Relaxed crystal structures

TaNiAs2 (Pnma), relaxed in r2SCAN:
{"group": "Pnma", "cell": {"a": 5.841, "b": 3.513, "c": 12.595}, "sites": [["Ta", "4c", 0.2246, 0.25, 0.1292], ["Ni", "4c", 0.4399, 0.25, 0.9388], ["As", "4c", -0.0104, 0.25, 0.7411], ["As", "4c", 0.8118, 0.25, 0.0332]]}

WNiIr2 (Cmcm), relaxed in PBEsol:
{"group": "Cmcm", "cell": {"a": 5.415, "b": 9.293, "c": 4.291}, "sites": [["W", "4c", 0, 0.3317, 0.25], ["Ni", "4c", 0, 0.8347, 0.25], ["Ir", "8g", 0.2451, 0.0891, 0.25]]}

MoNiB2 (Pnma), relaxed in r2SCAN:
{"group": "Pnma", "cell": {"a": 5.987, "b": 3.069, "c": 7.947}, "sites": [["Mo", "4c", 0.1255, 0.25, 0.1252], ["Ni", "4c", 0.499, 0.75, 0.1177], ["B", "4c", 0.827, 0.75, 0.1703], ["B", "4c", 0.7357, 0.25, 0.0789]]}

WNiB2 (Pmma), relaxed in r2SCAN:
{"group": "Pmma", "cell": {"a": 3.031, "b": 3.066, "c": 8.003}, "sites": [["W", "2e", 0.25, 0, 0.1544], ["Ni", "2f", 0.25, 0.5, 0.6296], ["B", "2f", 0.25, 0.5, 0.9349], ["B", "2e", 0.25, 0, 0.4379]]}

WNiB2 (P21/m), relaxed in r2SCAN:
{"group": "P2_1/m", "cell": {"a": 5.792, "b": 2.993, "c": 4.36, "beta": 91.95}, "sites": [["W", "2e", 0.1808, 0.25, 0.1276], ["Ni", "2e", 0.6756, 0.25, 0.3771], ["B", "2e", 0.0329, 0.25, 0.5985], ["B", "2e", 0.5289, 0.25, 0.9011]]}
